Relaxed structures from a DFT study of AlCp adsorbed on Al/Ni-terminated NiAl(110)

They can include metastable forms and reference structures, such as a clean host or a free molecule. Learned potentials proposed many of the starting structures, and made any amorphous part.

A slab (Al33C5H5Ni32), relaxed in rev-vdW-DF2 with the first 32 atoms held:
75
Lattice="9.9787 0 0 -3.3262 9.408 0 0 0 25" pbc="T T F"
Ni 0 0 6
Al 2.495 0 6
Ni 4.989 0 6
Al 7.484 0 6
Al -0.832 2.352 6
Ni 1.663 2.352 6
Al 4.158 2.352 6
Ni 6.652 2.352 6
Ni -1.663 4.704 6
Al 0.832 4.704 6
Ni 3.326 4.704 6
Al 5.821 4.704 6
Al -2.495 7.056 6
Ni 0 7.056 6
Al 2.495 7.056 6
Ni 4.989 7.056 6
Al 0.832 1.176 8.037
Ni 3.326 1.176 8.037
Al 5.821 1.176 8.037
Ni 8.316 1.176 8.037
Ni 0 3.528 8.037
Al 2.495 3.528 8.037
Ni 4.989 3.528 8.037
Al 7.484 3.528 8.037
Al -0.832 5.88 8.037
Ni 1.663 5.88 8.037
Al 4.158 5.88 8.037
Ni 6.653 5.88 8.037
Ni -1.663 8.232 8.037
Al 0.832 8.232 8.037
Ni 3.326 8.232 8.037
Al 5.821 8.232 8.037
Ni 0 0.006 10.037
Ni 1.652 2.362 10.042
Ni 6.659 2.354 10.037
Ni -1.649 4.697 10.042
Al 0.832 4.704 10.044
Ni 3.313 4.711 10.042
Ni 0.011 7.045 10.042
Ni 4.983 7.054 10.037
Ni 1.664 9.401 10.037
Al 2.495 0 10.051
Al 7.484 0 10.074
Al 4.168 2.345 10.055
Al -0.832 2.351 10.077
Al 5.821 4.704 10.051
Al 2.496 7.057 10.076
Al 7.474 7.063 10.055
Ni 3.336 1.144 11.98
Ni 8.317 1.177 12.004
Ni 5.023 3.529 11.98
Ni 0.029 3.569 12.044
Ni 1.635 5.84 12.041
Ni 6.62 5.878 11.98
Ni 3.326 8.23 12.004
Ni -1.672 8.264 11.981
Al 2.57 3.475 12.095
Al -0.906 5.933 12.096
Al 0.831 1.189 12.166
Al 5.828 1.171 12.17
Al 7.497 3.531 12.167
Al 4.146 5.876 12.167
Al 0.833 8.219 12.167
Al 5.814 8.237 12.17
Al 0.833 4.704 13.982
H 2.974 3.836 15.823
H 2.342 6.464 15.802
H -0.351 6.676 15.836
H 0.669 2.425 15.85
C 0.755 3.508 15.887
H -1.384 4.178 15.86
C 1.971 4.253 15.868
C -0.327 4.432 15.891
C 1.638 5.638 15.865
C 0.218 5.75 15.875

A slab (Al33C5H5Ni32), relaxed in rev-vdW-DF2 with the first 32 atoms held:
75
Lattice="9.9787 0 0 -3.3262 9.408 0 0 0 25" pbc="T T F"
Ni 0 0 6
Al 2.495 0 6
Ni 4.989 0 6
Al 7.484 0 6
Al -0.832 2.352 6
Ni 1.663 2.352 6
Al 4.158 2.352 6
Ni 6.652 2.352 6
Ni -1.663 4.704 6
Al 0.832 4.704 6
Ni 3.326 4.704 6
Al 5.821 4.704 6
Al -2.495 7.056 6
Ni 0 7.056 6
Al 2.495 7.056 6
Ni 4.989 7.056 6
Al 0.832 1.176 8.037
Ni 3.326 1.176 8.037
Al 5.821 1.176 8.037
Ni 8.316 1.176 8.037
Ni 0 3.528 8.037
Al 2.495 3.528 8.037
Ni 4.989 3.528 8.037
Al 7.484 3.528 8.037
Al -0.832 5.88 8.037
Ni 1.663 5.88 8.037
Al 4.158 5.88 8.037
Ni 6.653 5.88 8.037
Ni -1.663 8.232 8.037
Al 0.832 8.232 8.037
Ni 3.326 8.232 8.037
Al 5.821 8.232 8.037
Ni 0 0 10.04
Ni 4.99 0 10.025
Ni 1.664 2.352 10.028
Ni 6.65 2.354 10.027
Ni -1.664 4.703 10.025
Ni 3.326 4.704 10.03
Ni 0.002 7.055 10.027
Ni 4.989 7.055 10.028
Al 7.484 0.001 10.059
Al -0.832 2.352 10.059
Al 4.159 2.353 10.058
Al 0.832 4.705 10.058
Al 5.82 4.702 10.058
Al -2.494 7.055 10.06
Al 2.494 7.055 10.058
Al -0.831 9.407 10.06
Ni 3.328 1.179 11.98
Ni 8.32 1.172 11.983
Ni 0.001 3.529 11.981
Ni 4.99 3.527 11.986
Ni 1.661 5.881 11.986
Ni 6.649 5.876 11.98
Ni -1.667 8.234 11.984
Ni 3.325 8.23 11.98
Al 0.836 1.181 12.166
Al 5.82 1.174 12.155
Al 2.494 3.528 12.159
Al 7.485 3.528 12.156
Al -0.834 5.877 12.152
Al 4.156 5.88 12.158
Al 0.833 8.234 12.154
Al 5.817 8.225 12.168
C 8.845 0.055 15.346
H 7.763 0.161 15.345
C 1.114 0.542 15.34
C -0.188 1.115 15.34
H 2.055 1.088 15.347
H -0.418 2.178 15.337
C 6.236 8.235 15.348
C -2.354 8.536 15.349
H 5.8 7.238 15.37
H -1.543 7.812 15.352
Al -3.257 9.352 17.4
